Relaxed crystal structures

Co4Ge3Si (R3), relaxed in r2SCAN:
{"group": "R3", "cell": {"a": 6.423, "c": 7.802}, "sites": [["Co", "3a", 0, 0, 0.135], ["Co", "9b", 0.3555, 0.4291, 0.2902], ["Si", "3a", 0, 0, 0.8403], ["Ge", "9b", 0.9546, 0.2294, 0.3868]]}

Co8Ge7B (Pm), relaxed in r2SCAN:
{"group": "Pm", "cell": {"a": 5.227, "b": 6.605, "c": 5.839, "beta": 89.97}, "sites": [["Co", "1a", 0.0341, 0, 0.32], ["Co", "1b", 0.0173, 0.5, 0.2363], ["Co", "1a", 0.5099, 0, 0.3639], ["Co", "1b", 0.5045, 0.5, 0.325], ["Co", "2c", 0.5042, 0.219, 0.7446], ["Co", "2c", 0.0224, 0.2045, 0.7989], ["B", "1a", 0.259, 0, 0.6279], ["Ge", "1b", 0.2179, 0.5, 0.6309], ["Ge", "1a", 0.7228, 0, 1.0006], ["Ge", "1b", 0.7224, 0.5, 0.9365], ["Ge", "2c", 0.3095, 0.2422, 0.1154], ["Ge", "2c", 0.7978, 0.2652, 0.456]]}

Co18Ge17B (Cm), relaxed in r2SCAN:
{"group": "Cm", "cell": {"a": 17.129, "b": 7.511, "c": 8.568, "beta": 120}, "sites": [["B", "2a", 0.0002, 0, 0.0002], ["Ge", "2a", 0.5, 0, -0.001], ["Ge", "2a", 0.1667, 0, 0.6636], ["Ge", "2a", 0.6668, 0, 0.6699], ["Ge", "2a", 0.3336, 0, 0.3353], ["Ge", "2a", 0.8332, 0, 0.3313], ["Ge", "2a", 0.1683, 0, 0.336], ["Ge", "2a", 0.6604, 0, 0.319], ["Ge", "2a", 0.3402, 0, -0.0004], ["Ge", "2a", 0.8322, 0, 0.0019], ["Ge", "2a", -0.0007, 0, 0.6643], ["Ge", "2a", 0.4999, 0, 0.6777], ["Ge", "4b", 0.1662, 0.2413, -0.0025], ["Ge", "4b", 0.0013, 0.2458, 0.3344], ["Ge", "4b", 0.3328, 0.259, 0.6677], ["Co", "4b", 0.0754, 0.2314, 0.1703], ["Co", "4b", 0.9148, 0.2307, 0.98], ["Co", "4b", 0.0101, 0.2318, 0.8492], ["Co", "4b", 0.2464, 0.2465, 0.8433], ["Co", "4b", 0.0784, 0.2509, 0.6489], ["Co", "4b", 0.1755, 0.2547, 0.5073], ["Co", "4b", 0.4108, 0.2494, 0.5126], ["Co", "4b", 0.2437, 0.2515, 0.3086], ["Co", "4b", 0.3458, 0.2468, 0.1784]]}

Co3BeGe2 (Amm2), relaxed in r2SCAN:
{"group": "Amm2", "cell": {"a": 3.824, "b": 4.682, "c": 8.641}, "sites": [["Co", "2a", 0, 0, 0], ["Co", "4d", 0, 0.243, 0.2463], ["Be", "2b", 0.5, 0, 0.1536], ["Ge", "2a", 0, 0, 0.4996], ["Ge", "2b", 0.5, 0, 0.8403]]}

Co3BeGe2 (P-6m2), no spin, relaxed in r2SCAN:
{"group": "P-6m2", "cell": {"a": 4.847, "c": 3.711}, "sites": [["Co", "3j", 0.8383, 0.1617, 0], ["Be", "1b", 0, 0, 0.5], ["Ge", "1c", "1/3", "2/3", 0], ["Ge", "1f", "2/3", "1/3", 0.5]]}

TaCoGe (Pnma), relaxed in r2SCAN:
{"group": "Pnma", "cell": {"a": 6.276, "b": 3.72, "c": 7.077}, "sites": [["Ta", "4c", 0.0205, 0.25, 0.6836], ["Co", "4c", 0.1393, 0.25, 0.0634], ["Ge", "4c", 0.7692, 0.25, 0.1181]]}

Co18Ge17B (Imm2), relaxed in r2SCAN:
{"group": "Imm2", "cell": {"a": 7.612, "b": 8.532, "c": 14.769}, "sites": [["Co", "2a", 0, 0, 0], ["Co", "2a", 0, 0, 0.3287], ["Co", "2a", 0, 0, 0.664], ["Co", "2b", 0, 0.5, 0.1672], ["Co", "2b", 0, 0.5, 0.4824], ["Co", "2b", 0, 0.5, 0.8335], ["Co", "4d", 0, 0.2346, 0.4299], ["Co", "4d", 0, 0.2356, 0.0984], ["Co", "4d", 0, 0.2357, 0.7636], ["Co", "4d", 0, 0.2655, 0.931], ["Co", "4d", 0, 0.269, 0.5966], ["Co", "4d", 0, 0.2857, 0.2705], ["Ge", "2a", 0, 0, 0.1745], ["Ge", "2a", 0, 0, 0.5074], ["Ge", "2a", 0, 0, 0.8424], ["Ge", "2b", 0, 0.5, 0.0103], ["Ge", "2b", 0, 0.5, 0.6765], ["Ge", "8e", 0.2488, 0.1683, 0.3416], ["Ge", "8e", 0.249, 0.335, 0.5078], ["Ge", "8e", 0.2497, 0.3335, 0.1764], ["B", "2b", 0, 0.5, 0.3397]]}
